Relaxed structures: amorphous Ge36Te42Se22

A learned potential made each cell by melting and quenching, and DFT then relaxed it at 0 K.

A cell of the glass, with its volume free (36 Ge, 22 Se and 42 Te atoms), relaxed in r2SCAN+rVV10:
100
Lattice="14.6733 0 0 0 14.6733 0 0 0 14.6733" pbc="T T T"
Ge 6.215 6.809 0.048
Te 11.539 9.169 0.091
Te 9.389 13.382 0.263
Te 8.879 6.451 0.666
Ge 0.464 11.019 0.92
Se 5.93 4.08 1.007
Te 1.943 2.946 1.187
Ge 10.957 2.967 1.164
Se 0.715 8.68 1.23
Te 5.542 14.547 1.181
Te 12.354 0.64 1.454
Ge 3.624 12.897 1.727
Te 1.935 5.671 1.783
Te 12.663 5.701 1.921
Ge 13.146 8.28 1.929
Ge 7.47 13.001 2.044
Se 5.337 7.517 2.244
Ge 6.557 10.728 2.295
Te 8.727 2.101 2.623
Te 1.68 14.395 2.576
Ge 5.382 5.292 3.019
Te 11.093 11.444 3.332
Te 0.401 12.093 3.319
Te 4.214 10.988 3.383
Se 14.441 2.69 3.944
Se 7.701 9.346 3.852
Ge 3.167 5.247 4.067
Ge 12.429 9.346 4.11
Te 7.511 5.296 4.519
Ge 12.376 5.886 4.503
Te 7.903 13.436 4.61
Te 4.886 1.906 4.668
Se 10.798 7.698 4.663
Ge 9.024 11.09 4.848
Ge 9.955 1.998 4.854
Se 11.683 0.445 5.031
Ge 1.201 4.147 5.117
Te 3.541 7.291 5.593
Te -0.001 6.429 5.721
Ge 6.541 3.408 6.03
Te 11.03 4.162 5.951
Ge 13.194 2.169 6.098
Te 2.285 13.793 6.248
Se 12.683 12.229 6.348
Ge 13.438 9.956 6.423
Ge 3.385 1.423 6.74
Ge 6.13 6.847 6.755
Te 8.371 1.801 6.993
Te 1.297 10.086 6.975
Te 9.51 9.941 7.211
Te 5.612 10.389 7.423
Te 1.734 3.284 7.495
Se 5.467 4.609 7.824
Se 8.876 6.088 8.072
Te 12.314 8.302 8.131
Ge 12.564 12.994 8.579
Ge 1.247 13.857 8.6
Se 4.698 1.203 8.75
Se 13.837 0.339 8.773
Se 10.336 13.806 8.777
Te 6.546 12.532 8.86
Ge 9.077 11.793 9.026
Te 13.44 4.638 9.128
Ge 7.785 4.2 9.181
Se 1.926 7.037 9.235
Ge 0.824 11.476 9.154
Te 5.508 8.322 9.29
Ge 14.211 7.11 9.546
Ge 8.25 7.725 9.824
Ge 2.834 0.417 10.017
Se 10.478 2.79 10.119
Se 13.339 11.419 10.177
Se 2.463 10.799 10.725
Ge 3.797 3.913 10.818
Ge 1.898 8.516 11.12
Te 7.632 0.06 11.243
Te 1.531 2.353 11.209
Ge 12.075 4.163 11.244
Te 9.736 10.837 11.393
Te 7.058 5.771 11.52
Se 3.632 13.791 11.77
Ge 9.776 1.383 11.902
Te 14.152 8.065 11.978
Se 11.094 6.165 12.081
Se 11.476 14.462 12.243
Te 5.276 2.422 12.572
Ge 8.214 12.587 12.7
Te 3.785 7.926 12.846
Te 2.6 5.43 12.876
Te 5.864 11.434 12.999
Se 0.158 14.023 13.008
Ge 9.129 5.257 13.079
Ge 2.314 0.593 13.359
Te 13.344 3.409 13.392
Ge 13.106 0.809 13.676
Se 9.168 2.84 13.764
Te 13.002 11.483 14.176
Te 2.647 11.658 14.305
Ge 3.975 3.677 14.372
Te 7.158 9.616 14.629

A cell of the glass, with its volume free (36 Ge, 22 Se and 42 Te atoms), relaxed in r2SCAN+rVV10:
100
Lattice="14.7737 0 0 0 14.7737 0 0 0 14.7737" pbc="T T T"
Te 2.064 3.979 0.023
Ge 13.662 10.152 0.091
Ge 0.403 13.533 0.113
Te 12.5 2.946 0.296
Te 14.371 7.469 0.282
Ge 3.699 12.127 0.448
Ge 3.694 14.694 0.457
Se 12.949 13.397 0.95
Se 1.419 11.534 0.975
Se 1.508 0.574 1.18
Se 10.624 6.485 1.27
Ge 12.234 0.799 1.722
Te 5.216 1.507 1.922
Ge 12.244 8.221 1.856
Se 9.939 0.217 2.032
Se 5.068 11.055 2.019
Ge 11.279 4.395 2.148
Ge 3.875 3.983 2.208
Te 3.016 7.014 2.317
Te 7.338 7.833 2.364
Ge 6.497 13.007 2.352
Te 8.843 3.432 2.497
Te 1.683 9.128 3.496
Ge 8.029 5.615 3.609
Ge 5.183 7.304 3.782
Te 8.241 11.648 3.788
Te 1.837 3.297 3.963
Te 13.195 1.311 4.1
Ge 4.963 14.575 4.069
Te 12.826 4.609 4.282
Te 12.786 7.417 4.474
Ge 10.137 8.356 4.51
Se 5.837 5.126 4.594
Te 7.142 0.953 5.136
Ge 3.124 1.37 5.231
Se 9.491 6.14 5.428
Te 10.951 1.624 5.649
Te 5.399 9.189 5.571
Ge 8.239 13.434 5.71
Te 2.534 11.962 5.759
Te 1.16 8.001 5.949
Ge 2.999 4.98 6.255
Se 9.758 9.688 6.611
Te 10.671 13.83 6.556
Ge 3.08 9.578 6.738
Te 0.984 0.661 6.78
Se 4.196 2.769 6.94
Te 13.374 10.984 6.869
Ge 7.292 6.547 7.146
Se 7.863 4.052 7.352
Te 6.984 12.419 7.744
Ge 5.238 14.501 7.689
Se 0.993 4.377 7.777
Ge 1.753 13.153 7.924
Ge 11.532 9.653 8.145
Se 12.018 5.39 8.351
Ge 2.283 2.342 8.643
Te 4.704 5.856 8.614
Ge 6.23 3.757 9.079
Te 14.373 12.277 9.095
Ge 12.583 7.561 9.169
Se 0.157 7.921 9.173
Se 8.614 7.22 9.325
Te 9.255 1.327 9.422
Te 3.118 9.35 9.356
Te 12.319 1.546 9.536
Te 5.863 9.651 9.544
Ge 9.236 4.736 9.584
Te 3.526 13.626 9.695
Te 6.268 1.198 9.78
Ge 1.608 5.861 9.767
Te 10.508 11.051 10.107
Ge 12.473 3.998 10.302
Ge 6.567 7.022 10.816
Se 7.263 4.357 11.176
Se 3.623 3.784 11.299
Te 14.623 4.712 11.56
Se 12.026 7.479 11.569
Te 0.268 1.39 11.889
Ge 9.705 1.915 11.935
Te 7.358 12.892 11.88
Ge 11.795 9.893 12.026
Ge 6.097 10.616 11.99
Te 10.684 4.36 12.194
Ge 14.547 7.725 12.251
Se 14.107 10.416 12.338
Te 0.965 13.551 12.332
Te 11.322 0.014 12.703
Se 3.412 7.454 12.737
Ge 2.555 2.269 12.807
Te 3.667 10.926 12.898
Se 4.274 0.68 13.054
Te 7.474 8.73 13.091
Ge 3.875 5.227 13.233
Se 8.013 1.703 13.607
Te 10.943 9.942 14.427
Ge 9.419 14.75 14.478
Te 6.034 5.31 14.608
Ge 5.178 7.945 14.592
Te 8.074 12.494 14.582

A cell of the glass, with its volume free (36 Ge, 22 Se and 42 Te atoms), relaxed in r2SCAN+rVV10:
100
Lattice="14.6842 0 0 0 14.6842 0 0 0 14.6842" pbc="T T T"
Te 10.776 13.862 0.022
Te 5.386 13.033 0.494
Ge 6.162 6.612 0.688
Ge 9.717 5.963 0.769
Se 1.69 6.49 0.925
Te 4.594 8.665 0.983
Te 12.526 1.064 1.202
Se 1.134 13.322 1.152
Se 13.348 10.411 1.253
Te 2.249 2.376 1.42
Ge 9.106 11.432 1.704
Ge 4.575 3.458 1.867
Te 13.15 4.488 2.202
Ge 1.104 4.602 2.189
Te 9.177 13.948 2.383
Te 6.441 1.744 2.458
Se 2.347 10.4 2.527
Ge 11.257 10.512 2.521
Ge 2.814 7.753 2.797
Te 7.205 6.002 3.023
Te 7.169 10.371 3.004
Te 10.676 8.016 3.137
Ge 0.113 11.172 3.411
Te 4.348 5.264 3.838
Te 3.957 13.64 3.997
Te 14.215 8.505 4.139
Ge 8.232 8.297 4.351
Te 9.78 2.268 4.513
Se 1.746 4.712 4.464
Te 14.582 0.11 4.634
Ge 7.138 3.181 4.622
Ge 3.737 10.903 4.578
Se 11.725 11.486 4.631
Te 8.226 13.176 5.313
Te 13.352 4.278 5.574
Ge 11.981 9.198 5.63
Se 1.602 11.492 5.867
Ge 5.785 13.839 5.909
Te 1.3 7.595 6.08
Ge 2.102 14.119 6.126
Ge 10.862 3.816 6.333
Ge 14.27 1.939 6.416
Te 6.065 1.664 6.72
Te 9.878 6.205 6.705
Ge 8.858 0.737 6.794
Te 5.878 5.636 7.006
Se 11.524 14.086 7.006
Te 2.116 2.39 7.083
Te 5.343 8.356 7.17
Ge 1.182 9.764 7.489
Te 4.892 12.254 7.738
Te 9.911 10.663 7.794
Te 13.446 10.712 7.845
Ge 12.565 1.258 8.164
Se 10.855 2.871 8.548
Te 2.5 5.687 8.597
Te 8.055 5.761 8.739
Se 13.113 6.817 8.708
Ge 10.386 13.046 8.848
Te 0.854 13.544 8.979
Ge 7.185 11.756 9.15
Ge 3.928 7.812 9.316
Ge 2.129 1.102 9.387
Se 8.3 14.029 9.42
Ge 12.775 8.953 9.669
Se 4.479 0.845 9.759
Te 2.401 9.858 9.77
Ge 0.282 6.027 9.968
Ge 13.443 14.656 10.126
Se 14.023 3.868 10.205
Te 10.246 9.347 10.19
Ge 4.279 4.324 10.571
Se 11.879 12.948 10.739
Ge 1.065 2.495 11.136
Te 10.447 5.524 11.122
Te 6.894 2.774 11.194
Te 5.214 6.839 11.323
Te 5.502 11.696 11.342
Ge 4.697 14.185 11.748
Ge 13.802 8.844 11.902
Se 10.865 1.743 11.988
Ge 9.203 3.472 12.136
Se 0.664 7.048 12.094
Se 14.189 0.929 12.205
Te 0.2 11.203 12.331
Se 2.601 3.716 12.413
Se 2.511 14.024 12.609
Te 6.266 0.784 13.371
Se 11.95 8.559 13.365
Ge 11.304 6.26 13.495
Te 2.499 9.996 13.652
Te 8.072 7.244 13.789
Ge 6.345 10.812 13.828
Te 8.984 11.375 13.781
Te 13.384 4.594 13.997
Ge 11.579 2.62 14.083
Ge 2.893 12.51 14.438
Se 5.263 4.577 14.53
Se 9.319 3.518 14.581
Ge 13.713 12.592 14.58

A cell of the glass, with its volume free (36 Ge, 22 Se and 42 Te atoms), relaxed in r2SCAN+rVV10:
100
Lattice="14.6635 0 0 0 14.6635 0 0 0 14.6635" pbc="T T T"
Ge 11.378 9.359 0.055
Ge 5.106 13.099 0.43
Ge 2.026 14.231 0.582
Ge 7.979 10.73 0.701
Te 0.467 4 0.828
Ge 2.285 2.101 0.967
Ge 10.505 6.05 0.976
Se 6.021 9.312 1.045
Ge 9.416 2.02 1.061
Te 11.476 3.634 1.182
Te 10.633 14.382 1.281
Te 4.525 5.285 1.457
Te 0.139 7.818 2.245
Se 13.994 0.872 2.453
Ge 10.934 9.456 2.484
Te 1.854 10.612 2.484
Se 4.953 13.975 2.659
Te 7.509 2.141 2.842
Ge 1.995 5.149 2.783
Se 9.097 10.946 2.79
Ge 11.927 0.158 3.45
Se 2.769 2.613 3.357
Te 10.483 7.069 3.357
Te 13.039 10.685 3.499
Ge 3.044 12.832 3.693
Ge 5.441 10.085 4.084
Ge 0.833 1.45 4.234
Te 3.506 8.094 4.334
Se 11.263 2.007 4.833
Se 5.116 4.771 4.769
Te 14.316 7.455 4.932
Te 12.038 12.764 5.028
Ge 8.898 2.041 5.051
Te 7.174 8.349 5.268
Te 7.736 12.846 5.255
Se 1.786 14.234 5.284
Ge 1.946 9.948 5.703
Te 1.203 5.349 5.891
Te 4.04 11.715 5.931
Te 14.359 3.019 6.032
Ge 5.129 6.824 6.017
Se 5.524 1.256 6.137
Te 8.534 4.179 6.513
Te 10.365 9.41 6.548
Ge 7.72 0.442 6.577
Ge 5.911 3.602 6.672
Te 11.458 5.893 7.142
Ge 9.072 11.628 7.118
Se 2.714 2.213 7.859
Se 2.511 9.003 7.932
Se 13.99 11.357 7.909
Se 10.623 12.995 8.276
Te 13.428 7.398 8.403
Ge 8.108 8.127 8.436
Ge 12.262 9.749 8.359
Ge 4.805 5.292 8.503
Te 11.105 2.125 8.629
Te 7.328 10.728 8.838
Se 5.559 7.59 9.179
Ge 1.093 10.374 9.203
Te 7.877 0.496 9.319
Se 14.245 0.073 9.44
Ge 11.109 4.6 9.382
Ge 0.869 2.64 9.513
Te 2.306 5.562 9.59
Ge 4.053 1.803 9.755
Te 5.363 14.195 9.797
Se 5.568 3.596 10.315
Ge 9.281 12.501 10.307
Te 8.681 4.955 10.401
Ge 12.474 1.215 10.603
Te 2.381 12.171 10.665
Te 11.265 10.14 10.785
Te 13.078 5.295 10.918
Te 9.081 7.607 10.947
Se 0.203 8.965 10.921
Ge 2.183 7.629 11.304
Ge 4.63 8.289 11.296
Ge 0.158 13.326 11.323
Se 2.339 1.903 11.43
Ge 12.717 12.066 11.859
Ge 3.516 4.375 12.012
Te 5.676 10.588 11.997
Te 11.069 14.156 11.989
Te 13.433 2.88 12.347
Se 5.286 6.495 12.728
Ge 9.806 4.271 12.965
Te 1.392 6.111 13.332
Te 8.319 1.995 13.354
Se 3.864 14.397 13.549
Se 9.305 9.814 13.619
Te 14.529 14.534 13.626
Se 12.08 7.168 14.162
Te 7.563 13.111 14.32
Te 2.008 10.625 14.364
Ge 4.611 10.77 14.414
Te 13.046 11.372 14.377
Te 8.241 5.917 14.47
Ge 3.659 7.255 14.491
Te 4.622 2.92 14.644

A cell of the glass, with its volume free (36 Ge, 22 Se and 42 Te atoms), relaxed in r2SCAN+rVV10:
100
Lattice="14.7287 0 0 0 14.7287 0 0 0 14.7287" pbc="T T T"
Te 13.808 2.012 0.211
Se 12.663 10.166 0.231
Se 7.576 6.219 0.644
Te 10.605 14.08 0.559
Te 7.187 1.793 0.915
Ge 10.566 9.489 1.101
Ge 3.707 14.609 1.196
Te 1.45 13.323 1.285
Te 3.136 2.446 1.523
Se 7.129 12.46 1.457
Ge 11.916 1.236 1.798
Se 10.615 7.224 1.882
Ge 8.42 14.425 1.919
Te 14.362 5.613 1.964
Ge 4.789 8.688 1.983
Te 3.714 6.29 2.075
Te 10.64 3.462 2.277
Ge 1.458 7.999 2.481
Se 7.114 8.977 2.708
Se 3.253 10.244 2.883
Ge 0.628 1.147 3.033
Se 10.082 10.947 3.003
Te 6.649 3.213 3.2
Ge 12.646 7.244 3.176
Te 13.622 9.668 3.389
Te 5.064 14.042 3.383
Ge 7.656 11.338 3.626
Te 0.594 3.88 4.044
Te 12.895 0.491 4.14
Ge 9.002 2.508 4.08
Se 9.017 0.111 4.205
Se 8.577 5.947 4.333
Te 4.002 1.441 4.812
Ge 7.39 7.872 4.924
Ge 10.707 9.432 5.14
Ge 12.935 3.149 5.167
Se 5.148 7.293 5.28
Te 1.637 7.452 5.385
Ge 3.063 9.848 5.413
Te 1.536 0.42 5.554
Te 12.43 6.073 5.617
Te 0.946 11.64 5.717
Ge 14.555 9.299 5.783
Te 11.545 11.949 5.851
Se 9.549 3.123 6.296
Se 8.501 9.274 6.419
Te 5.341 11.441 6.43
Ge 9.572 5.649 6.533
Ge 6.268 3.789 6.691
Te 3.501 4.616 7.184
Se 14.005 2.559 7.367
Te 12.659 8.307 7.362
Te 7.37 13.131 7.489
Ge 4.854 7.036 7.781
Se 7.112 5.85 8.06
Ge 11.237 12.244 8.346
Te 10.168 14.627 8.462
Se 6.443 2.156 8.553
Te 2.346 9.554 8.849
Ge 4.353 11.236 8.815
Ge 13.254 4.053 9.032
Te 0.047 6.255 9.225
Se 10.948 4.748 9.351
Se 0.422 13.356 9.472
Te 4.108 13.763 9.529
Te 3.28 3.166 9.555
Te 10.071 10.258 9.554
Ge 7.901 11.675 9.607
Ge 7.531 3.947 9.784
Ge 12.994 12.495 10.03
Te 6.105 9.932 10.231
Ge 1.027 11.207 10.349
Ge 1.904 5.221 10.72
Se 13.596 10.254 10.657
Ge 5.281 4.519 10.903
Te 3.955 6.823 10.933
Se 13.401 2.718 11.031
Ge 10.061 14.443 11.039
Ge 11.228 3.563 11.418
Te 7.73 6.957 11.631
Te 8.004 13.061 11.792
Se 12.124 13.638 11.94
Ge 3.318 13.682 12
Te 9.317 1.944 12.113
Te 1.561 0.952 12.227
Te 12.166 7.321 12.359
Te 2.113 11.524 12.687
Se 5.176 3.342 13.01
Te 1.256 4.74 13.31
Ge 8.19 4.908 13.364
Te 11.087 5.111 13.537
Ge 2.954 2.753 13.672
Te 5.155 14.168 13.761
Ge 3.21 6.777 13.996
Ge 7.425 8.083 13.955
Se 9.124 9.772 13.988
Ge 14.609 14.294 13.985
Te 1.204 8.63 14.152
Te 5.111 9.37 14.203
Ge 13.425 7.793 14.675

A cell of the glass, with its volume free (36 Ge, 22 Se and 42 Te atoms), relaxed in r2SCAN+rVV10:
100
Lattice="14.6419 0 0 0 14.6419 0 0 0 14.6419" pbc="T T T"
Se 2.824 4.027 0.242
Ge 6.699 6.108 0.215
Te 11.111 11.043 0.229
Se 10.615 6.857 0.309
Ge 1.107 6.451 0.466
Ge 5.74 2.415 0.702
Te 14.197 8.865 0.776
Te 8.325 9.728 0.891
Ge 7.832 13.269 1.195
Te 11.359 14.591 1.321
Ge 3.766 14.265 1.418
Se 7.822 1.185 1.47
Te 5.741 8.468 1.525
Te 0.328 1.693 1.797
Se 6.027 4.594 2.145
Ge 1.586 13.123 2.059
Te 13.855 4.981 2.156
Te 5.489 12.53 2.28
Ge 3.577 4.798 2.399
Te 2.731 7.22 2.536
Se 4.492 1.454 2.713
Ge 10.705 6.798 2.737
Ge 13.144 7.428 2.72
Te 10.396 4.115 2.796
Se 1.976 10.896 2.847
Se 11.886 10.951 3.326
Ge 11.942 13.439 3.674
Te 14.631 14.414 3.755
Te 8.831 8.062 3.935
Te 2.915 3.362 4.498
Te 8.392 3.677 4.621
Se 14.426 8.13 4.596
Te 9.332 14.395 4.791
Ge 13.115 10.047 5.112
Te 6.713 10.963 5.1
Ge 1.958 11.395 5.15
Se 12.464 2.649 5.215
Se 5.669 7.298 5.374
Te 3.496 13.466 5.565
Se 2.772 9.333 5.974
Se 14.422 11.845 6.021
Te 2.05 5.414 6.121
Te 6.995 0.458 6.224
Ge 9.435 10.142 6.22
Ge 10.394 3.312 6.304
Ge 7.927 6.405 6.334
Ge 11.073 13.853 6.725
Se 11.743 9.067 6.788
Ge 4.406 6.051 7.03
Ge 7.111 12.653 7.047
Ge 5.787 9.303 7.077
Te 10.949 5.697 7.17
Se 0.437 1.102 7.264
Ge 13.066 2.324 7.489
Te 6.122 4.29 7.706
Ge 3.687 13.16 8.132
Te 8.258 8.581 8.152
Te 9.423 12.286 8.248
Ge 2.182 9.38 8.296
Te 10.67 1.523 8.356
Te 13.397 4.832 8.503
Se 5.655 12.031 8.878
Te 1.596 11.933 9.05
Te 3.905 7.56 9.168
Te 12.705 10.095 9.174
Te 4.008 0.832 9.27
Te 0.072 8.205 9.269
Ge 1.514 1.494 9.375
Se 8.176 5.253 9.951
Te 1.213 3.847 10.348
Te 7.542 1.313 10.484
Ge 12.215 4.776 10.991
Te 0.097 14.589 11.043
Te 10.177 6.318 11.199
Se 9.582 10.196 11.412
Ge 7.167 3.687 11.517
Se 12.045 2.518 11.614
Se 4.779 4.117 11.598
Se 10.894 13.947 11.63
Te 2.946 11.339 11.705
Te 6.194 9.014 11.886
Te 13.539 10.927 11.861
Ge 11.13 11.721 12.397
Ge 8.846 0.277 12.54
Ge 14.397 2.463 12.466
Te 13.887 5.911 12.668
Ge 1.82 13.453 12.711
Te 2.838 7.411 12.924
Ge 7.916 10.536 13.073
Te 7 13.068 13.154
Te 3.553 0.526 13.57
Se 8.158 3.918 13.645
Ge 4.475 5.392 13.628
Ge 12.103 8.684 13.653
Ge 4.589 9.084 13.919
Se 3.787 11.25 14.265
Ge 9.544 1.916 14.421
Ge 13.469 0.603 14.518
Ge 12.12 4.789 14.577
Te 0.044 12.723 14.58
